Relaxed surfaces of SrAg2Se2 (I41/amd)

Miller indices refer to the conventional cell with roughly a = 6.3 Å, c = 13.4 Å. A slab's termination, or an adsorbate's site, needn't be the most stable one. Unless it was free, the lattice is the bulk crystal's, which may come from another functional.

A (100) slab (16 Ag, 16 Se and 8 Sr atoms), relaxed in r2SCAN with the first 20 atoms held:
40
Lattice="6.2699 0 0 0 13.4836 0 0 0 26.3723" pbc="T T F"
Ag 0 0 10.835
Ag 3.135 0 10.835
Se 1.567 1.953 10.835
Sr 1.567 5.056 10.835
Se 4.702 5.324 10.835
Se 1.567 8.159 10.835
Sr 4.702 8.427 10.835
Se 4.702 11.53 10.835
Ag 4.702 3.371 12.402
Ag 1.567 10.113 12.402
Se 4.702 1.418 13.97
Sr 1.567 1.685 13.97
Se 1.567 4.789 13.97
Ag 0 6.742 13.97
Ag 3.135 6.742 13.97
Se 4.702 8.695 13.97
Sr 4.702 11.798 13.97
Se 1.567 12.066 13.97
Ag 4.702 3.371 15.537
Ag 1.567 10.113 15.537
Se 4.702 1.42 7.702
Se 1.567 12.063 7.702
Sr 1.567 1.658 7.775
Se 1.567 4.789 7.774
Ag 0 6.742 7.787
Ag 3.135 6.742 7.787
Se 4.702 8.695 7.774
Sr 4.702 11.826 7.775
Ag 4.702 3.58 8.968
Ag 1.567 9.903 8.968
Sr 1.567 5.131 16.992
Sr 4.702 8.353 16.992
Se 1.567 1.962 17.426
Se 4.702 11.521 17.426
Ag 0 0 17.513
Ag 3.135 0 17.513
Se 4.702 5.068 17.454
Se 1.567 8.415 17.454
Ag 4.702 2.322 17.996
Ag 1.567 11.161 17.996

A (101) slab (24 Ag, 24 Se and 12 Sr atoms), relaxed in r2SCAN with the first 30 atoms held:
60
Lattice="8.0689 0 0 -3.197 11.5546 0 0 0 32.4558" pbc="T T F"
Sr 4.834 3.065 12.675
Sr -0.799 8.843 12.675
Se 3.839 0.082 12.788
Se 6.275 5.86 12.788
Ag 1.598 1.027 13.385
Ag 4.034 6.804 13.385
Se 7.426 1.972 13.983
Se 1.794 7.749 13.983
Sr 0.799 4.766 14.096
Sr 3.235 10.544 14.096
Se 3.392 3.673 15.404
Se -2.241 9.45 15.404
Ag 0.38 1.541 16.228
Ag 4.415 1.541 16.228
Ag 5.633 4.429 16.228
Ag -1.218 7.318 16.228
Ag 2.816 7.318 16.228
Ag 0 10.207 16.228
Se -0.195 5.186 17.051
Se 2.241 10.963 17.051
Sr 2.398 4.092 18.36
Sr 4.834 9.87 18.36
Se 1.403 1.109 18.473
Se 3.839 6.887 18.473
Ag 7.231 2.054 19.071
Ag 1.598 7.832 19.071
Se 4.99 2.999 19.668
Se -0.642 8.776 19.668
Sr 3.996 0.016 19.781
Sr 6.432 5.793 19.781
Se 4.395 6.632 8.2
Se 2.093 0.813 8.276
Sr 3.397 3.665 8.563
Sr -2.209 9.445 8.651
Se 5.91 2.721 9.75
Ag 2.363 6.687 9.829
Se 0.225 8.253 9.837
Ag 3.598 0.073 10.212
Ag 5.532 6.198 10.386
Ag 6.822 0.565 10.526
Ag 1.323 1.855 10.546
Ag 2.297 9.435 10.59
Ag -0.325 4.198 10.696
Se 2.175 4.324 11.302
Se 4.64 9.992 11.367
Se 3.429 10.421 21.089
Se 1.022 4.535 21.154
Ag 3.522 4.661 21.76
Ag 1.874 7.004 21.91
Ag 4.443 8.294 21.93
Ag -2.297 10.979 21.866
Ag 5.734 2.661 22.07
Ag -0.401 8.786 22.244
Se 2.972 0.606 22.619
Ag 0.834 2.171 22.627
Se 5.356 6.137 22.706
Sr 2.209 10.968 23.805
Sr -0.2 5.194 23.893
Se 1.104 8.046 24.18
Se 6.87 2.226 24.256

A (103) slab (24 Ag, 24 Se and 12 Sr atoms), relaxed in r2SCAN with the first 22 atoms held:
60
Lattice="11.9887 0 0 3.279 12.1034 0 0 0 26.3588" pbc="T T F"
Ag 3.228 3.998 11.353
Ag 4.867 10.049 11.353
Se 4.435 0.423 11.592
Se 6.074 6.474 11.592
Se 10.429 5.294 12.505
Se 12.069 11.346 12.505
Sr 9.76 2.228 12.723
Sr 11.399 8.28 12.723
Ag 5.943 1.638 13.179
Ag 6.763 4.664 13.179
Ag 12.757 4.664 13.179
Ag 7.582 7.69 13.179
Ag 8.402 10.716 13.179
Ag 14.397 10.716 13.179
Sr 2.126 1.048 13.636
Sr 3.765 7.1 13.636
Se 3.096 4.033 13.854
Se 4.736 10.085 13.854
Se 7.451 2.853 14.767
Se 9.091 8.905 14.767
Ag 10.298 5.33 15.006
Ag 11.937 11.382 15.006
Se 10.874 4.804 7.975
Se 12.719 11.582 7.992
Ag 9.817 2.291 8.612
Se 3.31 3.955 8.82
Se 5.194 9.948 8.866
Sr 2.56 0.888 9.276
Sr 4.175 6.997 9.272
Ag 12.228 6.349 9.509
Ag 13.182 9.575 9.504
Ag 5.545 3.34 9.729
Ag 12.129 3.521 9.735
Ag 11.062 0.045 9.792
Ag 7.414 9.351 9.941
Sr 8.799 5.731 10.017
Sr 10.437 11.777 10.019
Se 9.818 8.699 10.148
Se 7.846 2.743 10.383
Se 13.866 7.627 10.994
Se 0.45 1.532 11.252
Se 11.436 1.744 15.107
Se 13.288 7.752 15.365
Se 4.039 0.533 15.976
Se 5.347 6.68 16.211
Sr 4.728 3.602 16.34
Sr 6.366 9.648 16.342
Ag 7.75 6.028 16.418
Ag 12.812 3.231 16.567
Ag 15.025 11.858 16.624
Ag 9.62 12.04 16.63
Ag 1.983 5.805 16.855
Ag 2.937 9.031 16.85
Sr 9.326 2.388 17.083
Sr 10.99 8.383 17.086
Se 9.97 5.431 17.493
Se 11.854 11.424 17.539
Ag 2.069 0.985 17.746
Se 2.446 3.798 18.367
Se 4.291 10.575 18.383
